Relaxed point defects in ZnBeTe2 (I-42d)

Each is one defect in a periodic cell, named by the atoms that it adds and removes. Nearby atoms may have rearranged, and its site needn't be the most stable one. Unless it was free, the lattice is the bulk crystal's, which may come from another functional.

One interstitial H atom (Be12HTe24Zn12, charge +1), loosely relaxed in r2SCAN:
49
Lattice="2.9495 -8.8484 -5.8442 2.9495 8.8484 -5.8442 8.8484 -2.9495 5.8442" pbc="T T T"
Zn 5.94 -2.957 -8.763
Be 8.967 -0.078 -8.723
Zn 5.531 3.274 -8.403
Te 4.462 -4.586 -7.307
Te 7.411 -1.328 -7.309
Te 4.407 1.285 -7.265
Be 6.027 -5.866 -5.934
Zn 3.012 -2.932 -5.864
Zn 8.887 -2.955 -5.846
Be 5.959 -0.002 -5.839
Be 11.807 -0.011 -5.842
Zn 8.884 2.926 -5.823
Zn 2.946 2.966 -5.806
Te 4.808 -7.544 -4.548
Te 7.262 -4.434 -4.388
Te 13.136 -4.444 -4.362
Te 4.615 -1.47 -4.394
Te 10.499 -1.472 -4.387
Te 7.263 1.469 -4.383
Te 4.612 4.43 -4.387
H 4.089 -6.418 -3.485
Be 5.939 -2.941 -2.96
Zn 8.896 -5.91 -2.938
Be 11.797 -2.957 -2.942
Zn 2.988 0.007 -2.941
Zn 8.885 -0.004 -2.92
Be 5.956 2.962 -2.948
Zn 8.885 5.882 -2.897
Te 10.344 -10.152 -1.46
Te 7.416 -7.517 -1.462
Te 10.351 -4.284 -1.469
Te 1.51 -1.606 -1.463
Te 7.41 -1.639 -1.478
Te 4.502 1.613 -1.504
Te 10.356 1.629 -1.465
Te 7.406 4.27 -1.457
Te 4.484 -4.24 -1.431
Be 8.878 -2.955 -0.015
Be 2.971 -2.927 0.019
Zn 5.957 -0.011 -0.014
Be 8.875 2.938 -0.008
Zn 11.72 5.844 -0.046
Te 10.159 -7.313 1.425
Te 7.54 -4.405 1.451
Te 4.342 -1.494 1.458
Te 10.188 -1.485 1.465
Te 7.563 1.465 1.453
Be 8.843 -5.861 2.917
Be 8.882 -0.003 2.914

One interstitial H atom (Be12HTe24Zn12, charge -1), loosely relaxed in r2SCAN:
49
Lattice="2.9495 -8.8484 -5.8442 2.9495 8.8484 -5.8442 8.8484 -2.9495 5.8442" pbc="T T T"
Zn 5.939 -3.002 -8.802
Be 8.895 -0.08 -8.774
Te 4.4 -4.575 -7.381
Te 4.502 1.355 -7.386
Te 7.398 -1.38 -7.322
Zn 2.974 -2.968 -5.882
Zn 8.858 -3.018 -5.87
Be 5.907 -0.015 -5.899
Zn 2.995 2.888 -5.882
Be 5.161 -5.331 -5.185
Te 4.595 -7.559 -4.399
H 4.278 -4.624 -4.405
Te 13.145 -4.463 -4.408
Te 4.612 -1.493 -4.422
Te 10.499 -1.521 -4.424
Te 7.275 1.431 -4.434
Te 4.613 4.375 -4.412
Te 7.251 -4.418 -4.333
Zn 3.146 -5.766 -3.13
Be 5.93 2.848 -2.954
Zn 8.891 -5.916 -2.938
Be 11.849 -2.952 -2.938
Be 5.96 -2.922 -2.906
Zn 3.061 0.022 -2.929
Zn 8.888 -0.035 -2.95
Te 10.341 -10.202 -1.484
Te 7.398 -7.552 -1.499
Te 10.344 -4.255 -1.492
Te 1.531 -1.659 -1.517
Te 10.349 1.6 -1.477
Te 4.445 1.656 -1.488
Te 7.402 4.221 -1.491
Te 4.483 -4.255 -1.433
Te 7.421 -1.613 -1.45
Zn 5.891 0.034 -0.098
Be 8.85 -8.876 -0.033
Zn 5.935 -5.924 -0.018
Be 2.97 -2.973 -0.002
Be 8.881 -2.955 -0.021
Be 8.863 2.907 -0.013
Te 10.129 -7.365 1.405
Te 7.553 -4.44 1.441
Te 4.324 -1.498 1.432
Te 10.208 -1.503 1.446
Te 7.532 1.437 1.433
Be 8.861 -5.917 2.901
Zn 5.913 -2.984 2.902
Be 8.859 -0.035 2.881
Zn 8.859 -3.026 5.779

One interstitial H atom (Be12HTe24Zn12, atomic moments summing to 0.6 μB), loosely relaxed in r2SCAN:
49
Lattice="2.9495 -8.8484 -5.8442 2.9495 8.8484 -5.8442 8.8484 -2.9495 5.8442" pbc="T T T"
Zn 5.925 -2.952 -8.744
Zn 5.683 3.164 -8.561
Te 4.465 -4.592 -7.279
Te 7.406 -1.307 -7.31
Te 4.405 1.321 -7.242
Be 6.028 -5.907 -5.917
Zn 2.988 -2.951 -5.83
Zn 8.873 -2.942 -5.833
Be 5.935 0.008 -5.838
Zn 2.955 2.973 -5.797
Te 4.922 -7.665 -4.663
Te 7.25 -4.43 -4.379
Te 13.153 -4.417 -4.361
Te 4.616 -1.476 -4.38
Te 10.502 -1.469 -4.372
Te 7.284 1.484 -4.404
Te 4.615 4.446 -4.373
H 3.689 -6.472 -3.723
Be 5.984 2.969 -2.96
Be 6.014 -8.907 -2.907
Zn 8.886 -5.89 -2.921
Be 5.927 -2.947 -2.921
Be 11.821 -2.938 -2.91
Zn 2.989 0.008 -2.923
Zn 8.875 0.002 -2.911
Te 7.412 -7.516 -1.463
Te 10.36 -4.273 -1.454
Te 1.512 -1.654 -1.497
Te 7.413 -1.633 -1.457
Te 4.534 1.635 -1.528
Te 10.343 1.637 -1.45
Te 10.358 -10.152 -1.421
Te 4.46 -4.222 -1.418
Te 7.412 4.28 -1.44
Be 8.859 -8.84 0.015
Zn 5.942 -5.881 -0.008
Be 2.991 -2.921 0.023
Be 8.887 -2.946 0.005
Zn 5.945 0.002 0
Be 8.876 2.951 0.018
Zn 11.805 5.841 -0.047
Te 10.122 -7.301 1.45
Te 7.551 -4.404 1.465
Te 4.372 -1.511 1.486
Te 10.186 -1.466 1.489
Te 7.559 1.474 1.476
Be 8.839 -5.876 2.911
Be 8.875 0.002 2.946
Zn 5.967 -2.964 2.961
